Relaxed structures from a DFT study of Mg on Ti's site next to interstitial H in TiO2 (I41/amd)

They can include metastable forms and reference structures, such as a clean host or a free molecule. Learned potentials proposed many of the starting structures, and made any amorphous part.

A periodic cell (HMgO108Ti53, charge -1), relaxed in HSE06:
163
Lattice="-3.7593 7.5187 9.5863 -7.5187 3.7593 -9.5863 -13.1577 -1.8797 4.7931" pbc="T T T"
Ti -9.41 3.745 -7.187
O -7.515 3.739 -6.784
O -11.287 3.773 -6.777
O -13.162 3.746 -5.213
O -9.393 3.747 -5.218
Ti -15.036 3.759 -4.789
Ti -11.279 3.776 -4.789
Ti -7.52 3.758 -4.801
O -18.748 1.879 -4.362
O -15.008 1.882 -4.364
O -11.263 1.864 -4.382
O -7.511 1.877 -4.377
O -3.76 1.882 -4.373
O -11.277 5.608 -4.403
O -7.523 5.633 -4.378
O -11.279 7.456 -2.85
O -11.28 3.741 -2.83
O -18.808 3.76 -2.811
O -15.049 3.763 -2.813
O -7.515 3.756 -2.823
Ti -18.786 1.869 -2.391
Ti -15.028 1.885 -2.389
Ti -11.279 1.895 -2.409
Ti -7.521 1.88 -2.398
Ti -3.76 1.879 -2.393
Ti -15.039 5.642 -2.39
Ti -7.516 5.637 -2.394
Ti -11.279 5.677 -2.426
O -16.911 1.893 -1.97
O -13.156 1.882 -1.982
O -9.397 1.878 -1.98
O -5.644 1.882 -1.976
O -16.925 5.628 -1.969
O -13.168 5.627 -1.98
O -9.389 5.623 -1.98
O -18.796 1.885 -0.417
O -15.038 1.895 -0.416
O -11.273 1.9 -0.423
O -7.525 1.885 -0.423
O -3.77 1.878 -0.416
O -18.803 5.636 -0.417
O -11.276 5.642 -0.426
O -15.041 5.67 -0.414
O -7.518 5.664 -0.416
O -11.279 9.666 -0.277
H -11.281 10.626 -0.156
Ti -16.913 1.884 0.002
Ti -13.153 1.863 0.006
Ti -9.408 1.881 -0.002
Ti -5.65 1.885 0.002
Ti -1.887 1.88 0.002
Ti -20.686 5.633 0.001
Ti -16.923 5.638 0.001
Ti -13.15 5.625 -0.007
Ti -9.41 5.631 -0.01
Ti -5.64 5.639 0.007
Ti -13.319 9.37 -0.006
O -13.156 0.035 0.395
O -9.41 0.006 0.423
O -5.675 0.004 0.425
O -1.931 -0.001 0.426
O -16.916 3.763 0.422
O -13.16 3.78 0.411
O -9.393 3.767 0.414
O -5.648 3.76 0.418
O -16.955 7.515 0.433
O -13.113 7.538 0.408
O -9.438 7.534 0.411
O -16.921 1.882 1.977
O -13.155 1.906 1.969
O -9.397 1.89 1.973
O -5.651 1.882 1.976
O -1.868 1.876 1.979
O -20.647 5.627 1.975
O -16.916 5.634 1.983
O -9.397 5.646 1.967
O -5.64 5.635 1.982
O -13.156 5.652 1.966
O -16.935 9.401 1.991
O -13.207 9.396 2.007
O -9.343 9.394 2.012
Ti -13.16 -0.033 2.371
Ti -9.401 0.007 2.4
Ti -5.641 0.002 2.403
Ti -16.912 3.757 2.405
Ti -13.157 3.755 2.387
Ti -9.392 3.77 2.397
Ti -5.623 3.757 2.407
Ti -20.689 7.515 2.395
Ti -16.919 7.513 2.394
Ti -13.152 7.524 2.397
Ti -9.394 7.53 2.407
O -15.045 0.027 2.821
O -11.275 0.032 2.824
O -7.524 0.014 2.821
O -18.793 3.749 2.824
O -3.761 3.744 2.795
O -15.037 3.767 2.817
O -11.276 3.774 2.815
O -7.524 3.768 2.82
O -18.772 7.515 2.843
O -15.03 7.51 2.814
O -11.271 7.535 2.819
O -7.515 7.503 2.823
O -22.465 7.479 2.898
O -13.159 -0.088 4.382
O -9.395 -0.004 4.378
O -16.912 3.746 4.378
O -5.645 3.743 4.372
O -13.155 3.757 4.372
O -9.401 3.754 4.373
O -20.604 7.516 4.435
O -16.886 7.513 4.387
O -13.143 7.505 4.373
O -9.395 7.509 4.379
Ti -11.276 -0.002 4.794
Ti -15.033 3.758 4.8
Ti -11.282 3.754 4.789
Ti -7.518 3.753 4.792
Ti -3.761 3.806 4.828
Ti -22.4 7.489 4.788
Ti -18.721 7.519 4.814
Ti -15.007 7.524 4.799
Ti -11.267 7.52 4.798
Ti -7.507 7.521 4.795
O -3.761 5.639 5.1
O -15.021 1.87 5.208
O -11.289 1.873 5.209
O -7.514 1.878 5.213
O -18.762 5.635 5.224
O -15.027 5.63 5.213
O -11.275 5.635 5.215
O -7.509 5.638 5.224
O -15.045 3.751 6.768
O -11.283 3.753 6.766
O -7.558 3.751 6.768
O -18.791 7.521 6.786
O -15.03 7.513 6.768
O -11.288 7.518 6.768
O -7.53 7.524 6.775
Ti -15.053 1.868 7.196
Ti -11.288 1.87 7.195
Ti -18.777 5.637 7.199
Ti -15.051 5.64 7.184
Ti -11.285 5.63 7.182
Ti -7.51 5.635 7.188
Mg -3.762 5.639 7.201
O -13.159 1.885 7.614
O -16.919 5.644 7.594
O -13.17 5.628 7.614
O -9.434 5.64 7.633
O -5.736 5.603 7.688
O -15.036 1.862 9.164
O -11.317 5.636 9.178
O -7.598 5.633 9.225
O -18.801 5.655 9.173
O -15.044 5.655 9.168
Ti -16.923 5.59 9.623
Ti -13.199 5.642 9.592
Ti -9.485 5.646 9.603
O -13.179 3.758 10.021
O -16.918 5.704 11.531
O -13.158 5.646 11.571

A periodic cell (HMgO108Ti53, charge -1), relaxed in DD-r2SCAN (16.6% exact exchange):
163
Lattice="-3.7584 7.5168 9.5413 -7.5168 3.7584 -9.5413 -13.1544 -1.8792 4.7706" pbc="T T T"
Ti -9.408 3.743 -7.156
O -7.514 3.735 -6.762
O -11.284 3.772 -6.752
O -13.158 3.745 -5.183
O -9.392 3.747 -5.188
Ti -15.032 3.757 -4.768
Ti -11.277 3.775 -4.767
Ti -7.518 3.757 -4.781
O -18.74 1.877 -4.35
O -15.008 1.88 -4.353
O -11.261 1.864 -4.369
O -7.51 1.876 -4.365
O -3.76 1.881 -4.361
O -11.275 5.609 -4.388
O -7.521 5.631 -4.366
O -11.278 3.74 -2.811
O -18.804 3.758 -2.793
O -15.043 3.76 -2.795
O -7.513 3.755 -2.804
O -11.276 7.457 -2.827
Ti -18.781 1.867 -2.382
Ti -15.025 1.883 -2.379
Ti -11.277 1.893 -2.398
Ti -7.52 1.879 -2.388
Ti -3.759 1.879 -2.383
Ti -15.035 5.64 -2.381
Ti -7.515 5.636 -2.385
Ti -11.277 5.675 -2.415
O -16.907 1.893 -1.969
O -13.153 1.88 -1.98
O -9.395 1.878 -1.979
O -5.643 1.881 -1.975
O -16.92 5.625 -1.969
O -13.164 5.625 -1.979
O -9.387 5.621 -1.979
O -18.791 1.884 -0.41
O -15.034 1.892 -0.408
O -11.271 1.899 -0.415
O -7.523 1.883 -0.416
O -3.769 1.88 -0.409
O -18.798 5.634 -0.41
O -11.274 5.633 -0.419
O -15.037 5.67 -0.407
O -7.517 5.665 -0.408
O -11.277 9.668 -0.273
H -11.278 10.627 -0.162
Ti -16.909 1.884 0
Ti -13.15 1.861 0.005
Ti -9.405 1.88 -0.004
Ti -5.649 1.884 0.001
Ti -1.886 1.879 0.001
Ti -20.681 5.632 -0.001
Ti -16.919 5.637 -0.001
Ti -13.146 5.623 -0.008
Ti -9.409 5.629 -0.012
Ti -5.639 5.637 0.006
Ti -13.309 9.367 -0.011
O -13.153 0.031 0.388
O -9.407 0.005 0.412
O -5.669 0.003 0.413
O -1.934 -0.002 0.416
O -16.91 3.761 0.411
O -13.16 3.776 0.401
O -9.389 3.765 0.404
O -5.649 3.759 0.409
O -16.95 7.514 0.421
O -13.101 7.535 0.396
O -9.444 7.531 0.4
O -16.918 1.881 1.973
O -13.152 1.902 1.966
O -9.394 1.889 1.969
O -5.65 1.88 1.972
O -1.867 1.875 1.975
O -20.642 5.626 1.97
O -16.913 5.632 1.978
O -13.153 5.649 1.961
O -9.394 5.644 1.963
O -5.638 5.633 1.979
O -16.929 9.398 1.986
O -13.203 9.392 2.001
O -9.341 9.391 2.006
Ti -13.156 -0.035 2.36
Ti -9.398 0.006 2.387
Ti -5.639 0.001 2.389
Ti -16.909 3.756 2.392
Ti -13.155 3.753 2.375
Ti -9.389 3.768 2.384
Ti -5.622 3.756 2.395
Ti -20.685 7.513 2.382
Ti -16.914 7.512 2.381
Ti -13.148 7.522 2.384
Ti -9.392 7.527 2.393
O -15.041 0.027 2.8
O -11.272 0.031 2.803
O -7.522 0.012 2.799
O -18.789 3.748 2.803
O -3.76 3.742 2.775
O -15.033 3.765 2.796
O -11.274 3.773 2.793
O -7.521 3.767 2.798
O -18.769 7.514 2.82
O -15.027 7.507 2.791
O -11.268 7.533 2.798
O -7.514 7.5 2.8
O -22.465 7.478 2.873
O -13.156 -0.094 4.367
O -9.393 -0.003 4.363
O -16.909 3.744 4.363
O -5.644 3.742 4.357
O -13.152 3.757 4.356
O -9.399 3.752 4.357
O -20.603 7.509 4.415
O -16.882 7.511 4.37
O -13.141 7.503 4.357
O -9.393 7.507 4.363
Ti -11.273 -0.003 4.77
Ti -15.029 3.756 4.776
Ti -11.279 3.752 4.765
Ti -7.516 3.752 4.768
Ti -3.76 3.804 4.807
Ti -22.401 7.487 4.761
Ti -18.72 7.516 4.788
Ti -15.005 7.521 4.774
Ti -11.265 7.517 4.774
Ti -7.506 7.519 4.771
O -3.76 5.637 5.074
O -15.016 1.87 5.176
O -11.289 1.872 5.176
O -7.512 1.876 5.18
O -18.757 5.634 5.19
O -15.025 5.629 5.18
O -11.273 5.633 5.182
O -7.508 5.636 5.19
O -15.042 3.75 6.742
O -11.279 3.751 6.74
O -7.556 3.75 6.741
O -15.026 7.512 6.741
O -11.286 7.515 6.742
O -7.528 7.521 6.748
O -18.788 7.519 6.759
Ti -15.049 5.639 7.15
Ti -11.283 5.628 7.147
Ti -15.05 1.867 7.161
Ti -11.285 1.869 7.16
Ti -18.773 5.636 7.164
Ti -7.507 5.633 7.152
Mg -3.761 5.636 7.165
O -13.156 1.885 7.57
O -16.915 5.643 7.552
O -13.166 5.626 7.569
O -9.43 5.639 7.587
O -5.728 5.602 7.64
O -15.033 1.861 9.127
O -11.313 5.635 9.139
O -18.796 5.653 9.135
O -15.041 5.654 9.13
O -7.592 5.628 9.183
Ti -13.195 5.64 9.545
Ti -16.919 5.588 9.579
Ti -9.478 5.644 9.553
O -13.175 3.757 9.964
O -13.155 5.644 11.522
O -16.914 5.698 11.487

A periodic cell (HMgO108Ti53, charge -1), relaxed in r2SCAN:
163
Lattice="-3.7774 7.5549 9.5809 -7.5549 3.7774 -9.5809 -13.221 -1.8887 4.7904" pbc="T T T"
Ti -9.455 3.761 -7.186
O -11.341 3.792 -6.784
O -7.552 3.754 -6.794
O -13.225 3.763 -5.201
O -9.439 3.765 -5.206
Ti -15.109 3.776 -4.788
Ti -11.334 3.794 -4.787
Ti -7.557 3.776 -4.801
O -18.833 1.887 -4.371
O -15.083 1.89 -4.374
O -11.317 1.874 -4.391
O -7.547 1.885 -4.386
O -3.779 1.89 -4.383
O -11.331 5.638 -4.409
O -7.559 5.66 -4.388
O -18.901 3.777 -2.801
O -15.12 3.78 -2.803
O -11.335 3.759 -2.82
O -7.552 3.774 -2.813
O -11.334 7.497 -2.835
Ti -18.876 1.876 -2.393
Ti -15.101 1.892 -2.389
Ti -11.333 1.903 -2.408
Ti -7.557 1.889 -2.398
Ti -3.778 1.888 -2.393
Ti -15.111 5.668 -2.391
Ti -11.333 5.703 -2.424
Ti -7.552 5.664 -2.395
O -16.992 1.903 -1.98
O -13.22 1.889 -1.992
O -9.443 1.888 -1.99
O -5.671 1.89 -1.987
O -17.006 5.653 -1.98
O -13.231 5.654 -1.992
O -9.435 5.65 -1.99
O -18.886 1.893 -0.408
O -15.11 1.9 -0.407
O -11.328 1.909 -0.413
O -7.561 1.891 -0.414
O -3.788 1.89 -0.407
O -18.893 5.662 -0.408
O -15.112 5.7 -0.405
O -11.331 5.659 -0.418
O -7.555 5.694 -0.406
O -11.334 9.719 -0.276
H -11.335 10.684 -0.164
Ti -16.995 1.894 0
Ti -13.217 1.871 0.006
Ti -9.453 1.89 -0.003
Ti -5.677 1.895 0.001
Ti -1.896 1.888 0.002
Ti -20.786 5.66 -0.001
Ti -17.005 5.665 -0.001
Ti -13.213 5.651 -0.008
Ti -9.457 5.657 -0.012
Ti -5.668 5.666 0.006
Ti -13.378 9.414 -0.011
O -13.219 0.03 0.387
O -9.454 0.005 0.411
O -5.697 0.003 0.412
O -1.945 -0.002 0.414
O -16.995 3.78 0.41
O -13.227 3.794 0.399
O -9.435 3.783 0.402
O -5.678 3.778 0.407
O -17.036 7.552 0.419
O -13.162 7.573 0.394
O -9.496 7.57 0.398
O -17.004 1.891 1.984
O -13.219 1.912 1.978
O -9.442 1.898 1.981
O -5.68 1.89 1.983
O -1.876 1.884 1.987
O -20.746 5.655 1.982
O -16.999 5.661 1.99
O -13.221 5.678 1.972
O -9.442 5.673 1.974
O -5.667 5.662 1.99
O -17.015 9.446 1.998
O -13.27 9.439 2.012
O -9.389 9.438 2.017
Ti -13.223 -0.035 2.371
Ti -9.445 0.006 2.398
Ti -5.667 0.001 2.4
Ti -16.994 3.775 2.402
Ti -13.221 3.772 2.384
Ti -9.437 3.787 2.394
Ti -5.65 3.774 2.405
Ti -16.999 7.549 2.39
Ti -20.789 7.551 2.39
Ti -13.214 7.559 2.393
Ti -9.44 7.565 2.403
O -15.117 0.028 2.809
O -11.33 0.032 2.811
O -7.56 0.013 2.808
O -18.884 3.767 2.811
O -15.11 3.784 2.804
O -11.331 3.793 2.801
O -7.559 3.787 2.807
O -3.779 3.761 2.784
O -15.102 7.545 2.799
O -7.552 7.538 2.809
O -18.864 7.552 2.829
O -11.325 7.57 2.806
O -22.58 7.514 2.88
O -13.222 -0.095 4.389
O -9.441 -0.003 4.385
O -16.994 3.762 4.384
O -13.219 3.775 4.378
O -9.447 3.77 4.379
O -5.671 3.76 4.379
O -20.706 7.547 4.437
O -16.967 7.549 4.392
O -13.207 7.54 4.378
O -9.441 7.544 4.385
Ti -11.331 -0.003 4.79
Ti -15.106 3.775 4.796
Ti -11.337 3.771 4.785
Ti -7.555 3.771 4.788
Ti -3.78 3.823 4.828
Ti -22.513 7.524 4.78
Ti -18.812 7.555 4.808
Ti -15.08 7.56 4.794
Ti -11.322 7.556 4.794
Ti -7.545 7.558 4.79
O -3.779 5.665 5.095
O -15.091 1.879 5.195
O -11.346 1.881 5.195
O -7.549 1.886 5.198
O -18.851 5.662 5.208
O -15.101 5.657 5.199
O -11.329 5.661 5.2
O -7.545 5.664 5.208
O -15.119 3.769 6.774
O -11.337 3.77 6.771
O -7.596 3.77 6.772
O -15.102 7.55 6.772
O -18.884 7.557 6.79
O -11.344 7.553 6.774
O -7.566 7.559 6.78
Ti -15.125 1.877 7.191
Ti -11.342 1.878 7.19
Ti -18.867 5.664 7.193
Ti -15.125 5.667 7.179
Ti -11.339 5.656 7.176
Ti -7.545 5.662 7.18
Mg -3.779 5.665 7.198
O -13.223 1.895 7.598
O -17.001 5.672 7.58
O -13.233 5.654 7.598
O -9.477 5.668 7.616
O -5.756 5.628 7.667
O -15.109 1.869 9.169
O -18.891 5.682 9.176
O -15.118 5.683 9.172
O -11.37 5.664 9.181
O -7.631 5.656 9.224
Ti -17.006 5.617 9.619
Ti -13.263 5.67 9.585
Ti -9.528 5.674 9.593
O -13.241 3.776 10.002
O -17 5.725 11.538
O -13.222 5.672 11.574
